Relaxed structures: amorphous Al59Si24Li17 oxide

A learned potential made each cell by melting and quenching, and DFT then relaxed it at 0 K.

A cell of the glass, with its volume free (Al25Li7O61Si10), relaxed in r2SCAN+rVV10:
103
Lattice="10.5086 0 0 0 10.5086 0 0 0 10.5086" pbc="T T T"
O 6.248 7.501 0.314
O 7.455 1.377 0.434
O 0.921 3.807 0.508
O 3.549 6.264 0.713
Si 9.965 9.613 0.691
Al 7.947 7.299 0.764
O 8.478 8.98 0.907
O 4.862 10.125 0.956
Li 9.732 2.643 1.065
Al 1.993 7.256 1.106
Si 3.248 10.012 1.144
O 10.269 0.631 1.153
O 0.467 8.725 1.641
O 5.738 5.059 1.836
O 7.913 3.538 1.946
O 3.05 8.542 1.908
Al 7.073 1.967 2.006
O 2.65 0.656 2.138
O 3.278 3.721 2.082
Al 1.527 4.103 2.146
Al 4.065 5.308 2.136
O 1.217 5.956 2.082
O 8.059 6.243 2.207
Al 0.921 0.934 2.483
Si 7.177 4.862 2.459
O 5.447 1.866 2.564
O 0.648 2.63 2.777
Li 5.174 0.052 3.049
Li 7.912 9.662 2.964
O 8.087 1.1 3.184
Al 3.983 2.519 3.213
Al 0.116 8.731 3.423
O 3.466 6.275 3.472
O 8.956 8.283 3.525
Al 3.663 8.001 3.611
O 5.331 8.697 3.579
Al 1.468 6.172 3.929
O 0.278 10.479 3.853
O 1.732 4.459 4.001
Al 8.521 6.632 3.956
O 1.643 7.983 4.003
O 7.249 4.98 4.114
O 2.65 2.137 4.521
O 4.685 3.671 4.465
O 10.153 6.134 4.453
Al 0.922 3.017 4.596
Si 8.523 1.567 4.699
O 4.695 0.373 5.014
O 9.833 2.482 5.021
Al 6.327 3.757 5.132
Al 5.173 9.243 5.257
O 7.263 2.318 5.37
O 8.895 0.17 5.476
O 3.666 8.33 5.454
Al 3.256 3.576 5.594
O 1.88 10.301 5.678
Si 0.107 10.391 5.669
O 8.221 6.989 5.75
O 0.046 8.714 5.78
Al 1.971 8.446 5.938
Al 3.31 0.843 5.962
Al 10.083 7.013 6.043
O 1.39 6.562 6.154
O 1.424 3.654 6.26
O 6.564 9.025 6.327
O 5.595 6.683 6.413
O 3.557 5.062 6.668
Si 6.961 7.502 6.674
O 3.782 2.397 6.77
O 6.071 4.223 6.79
Li 7.538 0.085 6.893
O 0.137 0.537 7.147
Al 1.834 5.148 7.112
Si 5.066 5.387 7.245
Li 10.155 3.368 7.345
O 3.748 0.221 7.791
O 1.919 8.587 7.789
Li 7.331 3.345 7.889
O 9.968 7.091 7.878
O 8.775 4.704 7.951
O 7.439 7.151 8.184
O 8.287 1.304 8.44
Al 4.104 1.889 8.408
Si 8.713 6.168 8.551
Al 9.99 0.835 8.668
O 1.327 4.716 8.703
Al 3.162 9.4 8.725
O 5.018 5.536 8.828
Al 0.564 8.173 8.815
O 5.797 2.045 8.895
O 0.23 2.328 9.1
O 6.633 10.036 9.208
O 4.399 8.293 9.338
Si 6.989 1.083 9.44
O 2.905 2.623 9.449
O 10.214 9.656 9.526
Si 1.456 3.302 9.554
Al 4.784 6.695 10.062
O 1.184 7.256 10.096
O 8.893 6.323 10.155
O 2.482 9.978 10.239
Al 5.693 9.119 10.288
Li 0.312 5.585 10.37

A cell of the glass, with its volume free (Al23Li7O58Si10), relaxed in r2SCAN+rVV10:
98
Lattice="10.4858 0 0 0 10.4858 0 0 0 10.4858" pbc="T T T"
O 2.066 9.511 0.028
O 6.202 4.924 0.382
O 9.543 10.423 0.571
O 2.792 3.786 0.888
Li 9.134 8.493 0.892
O 7.144 0.469 0.987
Al 5.538 1.284 0.978
Si 7.435 5.895 0.965
O 0.39 7.712 1.035
O 4.628 10.269 1.158
Li 1.488 5.299 1.253
Li 6.25 9.147 1.349
O 8.915 2.574 1.433
Al 2.911 10.237 1.376
O 2.359 1.369 1.749
O 6.772 7.22 1.669
Al 8.722 0.859 1.803
O 4.815 2.447 2.12
Si 3.184 2.734 2.091
O 8.254 5.143 2.089
Li 5.689 4.211 2.263
Al 9.352 3.901 2.542
O 0.488 4.468 2.672
Al 0.861 8.013 2.701
O 2.121 9.317 2.72
O 1.81 6.611 3.258
O 6.661 9.395 3.279
Al 6.301 7.194 3.38
O 9.025 0.754 3.522
O 2.892 3.401 3.552
O 10.05 8.66 3.627
O 5.824 5.52 3.681
O 4.657 7.94 3.721
Al 1.748 4.744 3.939
O 8.743 3.375 4.137
Al 5.084 9.663 4.085
O 3.898 0.427 4.181
Al 3.114 7.257 4.292
Al 2.381 10.107 4.321
Al 10.069 9.974 4.721
O 7.492 7.494 4.807
O 0.978 0.595 4.862
Al 8.503 1.772 4.9
Al 7.451 9.26 4.853
Li 3.949 2.235 5.04
O 3.266 5.646 4.998
Al 4.941 5.178 5.124
O 2.601 8.627 5.229
O 0.835 3.911 5.279
Al 9.535 4.158 5.565
O 5.965 9.765 5.634
O 5.308 3.559 5.663
O 9.578 5.956 5.68
O 8.584 10.398 5.674
Al 0.968 2.2 5.779
Al 7.767 6.282 6.097
O 9.7 2.306 6.214
O 7.27 1.978 6.338
O 7.801 4.481 6.339
O 0.075 8.8 6.343
O 5.855 6.249 6.382
O 2.442 1.988 6.629
Si 6.555 3.43 6.687
Al 10.306 7.091 6.801
Li 3.015 8.498 7.005
O 1.378 6.593 7.338
Al 5.679 10.008 7.346
Al 8.495 0.964 7.442
O 4.51 0.742 7.558
O 8.581 7.151 7.614
O 4.824 8.478 7.628
Si 0.556 9.613 7.705
O 2.13 10.05 7.672
Si 2.975 1.033 7.836
Si 5.209 6.926 7.753
O 10.14 0.388 7.856
O 3.87 6.115 8.04
O 6.021 3.845 8.148
O 7.223 10.298 8.096
Si 2.316 5.929 8.47
O 2.021 4.413 8.733
O 6.367 6.813 8.862
O 0.313 8.502 8.903
O 8.454 1.574 9.144
Si 7.874 7.354 9.117
O 2.706 1.631 9.291
O 8.144 4.014 9.602
Si 6.556 3.748 9.705
Al 8.031 0.009 9.875
Al 2.05 3.138 9.886
O 2.119 6.828 9.852
O 7.905 8.745 9.895
O 0.415 2.709 10.135
Al 9.221 2.789 10.138
O 5.881 2.393 10.19
Si 1.254 8.164 10.221
O 8.481 6.421 10.295
Li 0.733 0.791 10.433

A cell of the glass, with its volume free (Al25Li7O61Si10), relaxed in r2SCAN+rVV10:
103
Lattice="10.6029 0 0 0 10.6029 0 0 0 10.6029" pbc="T T T"
Al 8.604 5.726 0.017
O 6.397 8.344 0.031
Al 3.336 0.615 0.087
O 10.165 6.579 0.276
O 1.746 0.056 0.504
O 0.771 2.94 0.613
O 2.223 5.072 0.724
Al 4.008 5.187 0.732
Si 9.809 3.344 0.819
Al 5.704 9.956 0.758
Al 0.241 0.973 0.874
O 7.121 5.777 0.933
Li 8.474 9.28 1.041
O 7.067 2.886 1.095
O 7.215 0.024 1.205
O 4.671 0.935 1.156
O 9.285 1.854 1.176
Al 1.076 6.329 1.234
O 1.896 7.833 1.392
O 4.699 6.518 1.488
Al 6.204 7.402 1.511
O 4.866 3.979 1.691
O 10.261 9.961 1.694
Al 1.401 9.418 1.845
O 9.325 4.459 1.921
Al 6.618 4.41 1.959
Al 7.689 1.389 2.118
O 5.09 8.937 2.128
Al 4.773 2.313 2.183
Li 3.549 7.628 2.21
O 7.588 7.922 2.476
O 0.74 1.287 2.801
O 3.128 2.439 2.837
O 0.825 5.476 2.767
O 2.838 10.37 2.756
O 6.174 1.824 3.196
Li 2.249 4.189 3.216
Si 9.959 5.128 3.334
Si 2.254 1.192 3.376
O 8.659 0.873 3.527
Al 4.268 9.57 3.516
Al 9.982 10.232 3.494
O 6.903 4.647 3.614
O 0.838 9.039 3.63
O 9.249 6.479 3.827
Si 8.111 7.684 3.98
Li 10.044 2.072 4.068
O 3.345 8.23 4.182
O 9.984 3.914 4.401
O 8.78 9.108 4.486
O 5.017 10.586 4.64
Si 5.839 1.349 4.747
Si 1.804 8.264 4.676
O 1.366 6.749 4.933
O 2.326 1.09 4.964
O 7 7.133 5.01
O 10.335 0.401 5.201
O 4.844 2.589 5.159
O 2.827 4.481 5.222
Al 6.914 5.369 5.176
Al 8.576 0.081 5.572
O 7.099 1.12 5.704
Si 4.254 3.902 5.845
Al 1.251 0.265 6.028
O 5.321 5.095 6.015
Si 1.827 5.608 6.006
O 1.637 9.084 6.132
Al 9.691 4.106 6.17
O 8.128 4.82 6.311
O 0.498 5.015 6.591
Li 4.669 7.073 6.88
O 9.915 2.599 7.067
O 2.746 6.429 7.054
O 8.727 10.336 7.258
O 3.977 3.468 7.416
O 1.635 1.263 7.486
Li 6.837 0.615 7.563
Al 2.063 7.986 7.608
O 4.482 0.646 7.716
O 3.597 8.702 7.875
Al 3.304 1.903 7.997
Li 7.548 5.285 7.989
O 6.158 9.17 8.111
Si 0.381 2.216 8.201
O 5.699 6.383 8.374
Si 4.674 9.762 8.357
Al 5.07 4.718 8.479
O 0.703 7.858 8.58
O 1.207 3.498 8.697
Al 8.919 0.152 8.919
O 6.516 3.892 8.909
Al 6.671 7.707 9.026
O 7.597 1.27 9.221
O 8.304 6.792 9.162
O 10.376 1.207 9.364
Al 9.868 7.794 9.464
O 3.853 4.577 9.711
O 3.076 2.069 9.757
O 9.132 9.296 9.845
Al 7.392 2.817 9.911
O 4.407 9.981 9.977
Al 2.185 3.679 10.116
O 8.965 3.974 10.134

A cell of the glass, with its volume free (Al25Li7O61Si10), relaxed in r2SCAN+rVV10:
103
Lattice="10.5792 0 0 0 10.5792 0 0 0 10.5792" pbc="T T T"
Si 2.645 2.758 0.03
O 2.458 4.331 0.322
O 4.105 2.36 0.516
O 8.608 6.491 0.629
O 2.403 6.935 0.62
Al 7.579 8.097 0.619
Si 1.506 8.318 0.624
Li 4.453 9.132 0.733
O 1.689 1.646 0.782
O 2.487 9.503 1.132
O 9.845 0.612 1.261
Al 10.453 2.297 1.352
O 6.458 1.607 1.517
O 6.054 8.454 1.459
Al 2.132 5.506 1.59
O 0.231 8.193 1.584
Al 2.351 0.411 1.951
Al 4.725 2.047 2.088
O 0.471 5.592 2.111
Al 9.677 6.879 2.066
O 8.943 3.235 2.281
O 4.143 0.447 2.463
O 8.331 8.13 2.45
O 0.824 3.116 2.606
Li 9.71 9.582 2.61
Al 7.366 2.646 2.683
O 3.625 5.434 2.796
O 5.694 3.485 2.867
Al 10.21 4.349 3.136
Al 6.693 8.204 3.07
O 3.385 2.846 3.301
O 1.593 0.733 3.447
O 3.666 8.437 3.41
Si 4.319 4.155 3.559
O 9.171 5.743 3.602
O 5.941 6.664 3.763
Al 4.496 9.88 3.755
Al 1.693 2.369 4.041
Li 1.756 8.371 3.993
Al 3.911 6.876 4.08
O 10.343 8.172 4.233
O 9.398 0.039 4.346
O 7.386 1.909 4.272
O 6.147 9.423 4.26
O 2.268 6.63 4.643
O 0.37 3.659 4.841
Al 9.33 6.921 4.878
O 4.625 4.384 5.096
Si 8.376 0.959 5.169
O 4.295 0.035 5.34
Li 6.018 2.904 5.302
Al 10.48 9.556 5.271
Si 6.303 6.651 5.383
O 7.727 7.394 5.466
O 1.573 9.74 5.566
O 4.703 6.856 5.799
O 2.288 2.023 5.883
Al 2.729 0.282 6.126
O 9.397 1.844 6.1
Al 5.892 10.121 6.135
O 7.551 0.105 6.244
Si 10.099 3.281 6.171
Al 1.648 6.301 6.165
O 10.444 6.494 6.249
O 8.937 4.406 6.274
O 6.52 5.424 6.482
O 2.472 4.941 6.845
Al 4.346 5.156 6.83
O 9.909 9.011 6.909
O 6.892 3.003 6.994
Si 7.609 4.418 7.189
Al 2.435 3.195 7.284
O 5.368 0.823 7.498
O 0.457 3.163 7.5
O 4.229 3.426 7.52
O 1.602 7.561 7.507
Si 10.476 7.627 7.514
O 5.664 8.91 7.455
O 2.997 10.307 7.834
Li 8.768 10.253 7.766
Al 5.577 2.453 8.006
O 4.575 6.046 8.347
Al 2.406 8.8 8.548
Al 4.719 10.124 8.542
Al 5.393 7.547 8.622
O 7.942 4.783 8.716
O 9.695 6.964 8.69
Al 0.355 2.184 9.031
O 2.187 2.487 9.025
O 10.202 0.576 9.084
O 4.026 8.542 9.311
Al 8.333 6.314 9.496
O 6.158 2.669 9.622
O 6.882 7.359 9.553
Li 3.271 5.831 9.742
O 1.131 8.748 9.69
Li 8.266 3.223 9.892
O 5.439 0.072 10.095
O 7.978 1.145 10.059
O 10.166 3.017 10.334
Si 9.262 0.158 10.389
Si 6.411 1.304 10.448
O 8.623 9.28 10.381

A cell of the glass, with its volume free (Al25Li7O61Si10), relaxed in r2SCAN+rVV10:
103
Lattice="10.5787 0 0 0 10.5787 0 0 0 10.5787" pbc="T T T"
Li 10.124 6.61 0.094
Si 9.304 2.153 0.221
Li 2.666 5.693 0.214
O 3.604 10.038 0.343
O 10.513 1.122 0.368
Al 0.261 10.006 0.397
O 6.5 4.382 0.544
O 6.846 9.978 0.637
O 1.568 3.337 0.796
O 4.591 2.577 0.935
O 8.627 2.636 1.556
O 1.226 9.539 1.795
O 10.555 7.134 1.872
Al 2.886 10.203 1.916
O 2.464 6.304 2.013
Si 6.385 4.749 2.129
Si 6.887 9.845 2.236
Si 1.48 3.309 2.407
Al 1.646 7.838 2.392
O 5.052 5.511 2.522
Li 8.848 7.609 2.59
Al 4.491 2.458 2.742
O 7.69 5.522 2.723
O 3.266 8.729 2.847
O 5.861 8.703 2.768
O 8.38 9.435 2.801
O 6.571 0.722 2.901
O 3.501 0.893 2.884
Al 7.66 2.135 2.899
O 6.295 3.277 2.896
O 3.059 3.621 2.858
O 0.979 1.906 2.999
O 0.542 4.444 3.089
Al 3.439 5.357 3.105
Al 0.212 6.108 3.323
Si 4.609 8.606 3.779
O 8.848 1.499 4.029
O 1.271 7.369 4.11
O 9.411 6.402 4.339
Al 8.794 10.283 4.313
Al 0.047 1.596 4.412
Si 7.926 5.78 4.365
O 4.647 2.22 4.536
O 10.52 10.315 4.636
Al 3.618 0.808 4.744
O 3.004 5.447 4.809
O 4.369 7.397 4.822
O 4.607 9.901 4.759
O 6.845 6.816 4.892
Li 6.263 0.731 5.182
O 8 4.384 5.207
Al 2.491 7.125 5.379
O 2.003 0.856 5.618
O 7.69 10.034 5.585
Li 9.868 4.257 5.733
O 0.231 2.686 5.772
Al 1.1 9.869 5.887
O 2.528 8.82 6.035
O 5.231 4.347 6.12
Al 5.672 6.867 6.219
Al 4.78 2.566 6.285
Al 3.551 4.951 6.418
O 4.362 0.821 6.557
Al 6.936 4.175 6.617
Al 1.637 2.315 6.722
O 6.54 2.316 6.663
O 3.098 3.278 6.717
Al 4.151 9.621 6.738
O 1.781 6.091 6.778
O 5.658 8.587 6.866
Al 7.219 9.365 7.082
O 6.926 5.89 7.286
O 4.265 6.349 7.334
O 0.195 9.824 7.357
O 10.152 4.892 7.628
O 8.332 8.263 7.977
O 7.959 3.562 8.108
Si 0.865 5.876 8.073
O 7.039 0.053 8.316
Al 7.036 1.925 8.346
O 3.495 9.734 8.367
Li 1.557 0.208 8.465
O 1.41 2.097 8.458
Al 10.057 8.719 8.469
Al 7.465 6.807 8.676
Si 9.093 4.456 8.805
O 0.245 7.187 8.756
Al 4.569 6.485 9.13
O 1.547 4.974 9.235
O 5.641 2.53 9.252
O 6.066 7.229 9.535
O 8.63 5.785 9.576
Al 1.221 3.297 9.702
Si 2.998 9.064 9.727
O 8.203 1.481 9.799
O 4.3 4.835 9.836
O 3.258 7.471 9.848
O 1.377 9.418 9.762
O 9.904 3.446 9.874
Al 7.848 10.278 9.864
O 9.405 9.405 10.05
Li 4.759 0.945 10.359
Si 5.221 3.611 10.405

A cell of the glass, with its volume free (Al23Li7O58Si10), relaxed in r2SCAN+rVV10:
98
Lattice="10.6445 0 0 0 10.6445 0 0 0 10.6445" pbc="T T T"
Al 2.284 5.804 0.076
O 5.962 1.301 0.158
Si 7.39 0.621 0.39
Si 6.789 8.281 0.502
O 7.586 3.701 0.69
O 2.186 4.224 0.84
O 5.228 8.031 0.856
O 7.17 9.789 0.931
Li 10.322 5.066 0.971
Si 3.651 8.253 1.173
O 2.894 6.869 1.302
O 8.282 1.345 1.512
O 7.704 7.495 1.599
O 2.596 0.679 1.673
Li 0.485 0.403 1.809
Li 4.978 1.586 1.76
Li 9.354 8.71 1.793
Si 8.352 2.923 1.88
O 9.896 3.426 1.921
O 4.502 3.229 2.219
Al 2.917 3.957 2.391
O 6.491 5.474 2.574
O 3.294 8.999 2.603
O 0.181 9.395 2.708
Li 1.39 7.986 2.814
O 9.25 5.99 2.926
Si 7.698 6.452 2.861
Si 3.192 10.598 2.983
O 7.568 3.144 3.249
Al 5.289 4.443 3.185
O 4.729 0.43 3.274
Al 0.004 2.911 3.418
O 3.714 5.255 3.402
O 1.778 3.171 3.539
O 10.174 1.289 3.604
O 1.269 6.356 3.868
O 8.366 9.511 3.976
Al 10 10.235 3.968
Al 10.317 5.931 4.331
O 2.376 0.267 4.369
O 7.411 7.069 4.356
Al 2.801 6.13 4.63
O 10.327 4.128 4.745
Al 5.572 0.115 4.764
Al 7.026 2.791 4.824
O 5.527 3.801 4.879
Si 7.539 8.568 4.936
O 5.964 9.037 4.953
O 6.767 1.18 5.219
Al 1.81 3.26 5.332
O 3.473 7.492 5.389
O 9.907 6.978 5.717
O 10.369 9.946 5.664
O 2.774 4.681 5.807
Si 2.884 0.592 5.91
O 3.325 2.234 5.906
O 4.271 10.361 6.015
O 0.619 2.265 6.103
O 7.925 3.641 6.064
Al 4.278 3.777 6.104
Al 4.602 8.536 6.057
Al 9.756 3.258 6.395
O 7.957 8.621 6.569
Al 9.829 8.696 6.837
Al 0.108 0.621 6.87
O 1.867 0.232 7.051
Al 9.469 6.079 7.177
O 9.247 1.71 7.265
Al 7.052 4.482 7.318
O 7.639 6.115 7.409
O 5.215 4.545 7.465
O 10.119 4.558 7.455
O 5.292 8 7.544
Al 6.971 7.727 7.889
O 6.135 1.56 8.09
O 10.175 9.999 8.054
O 9.88 7.442 8.168
Al 7.842 1.746 8.309
O 7.716 3.609 8.759
Si 4.757 4.832 9.123
Li 4.062 7.891 9.06
Al 4.974 1.695 9.38
O 3.559 5.879 9.388
O 3.383 1.078 9.635
O 4.391 3.366 9.583
O 7.095 8.056 9.587
O 8.366 0.641 9.685
O 6.165 5.362 9.759
Al 9.97 10.191 9.759
Al 9.92 7.126 9.904
Si 7.629 4.662 10.064
O 8.793 5.736 10.193
Li 2.706 2.82 10.287
O 0.677 6.286 10.422
O 0.667 0.356 10.49
O 3.084 9.091 10.54
Al 2.385 0.074 10.596
O 9.659 8.701 10.584
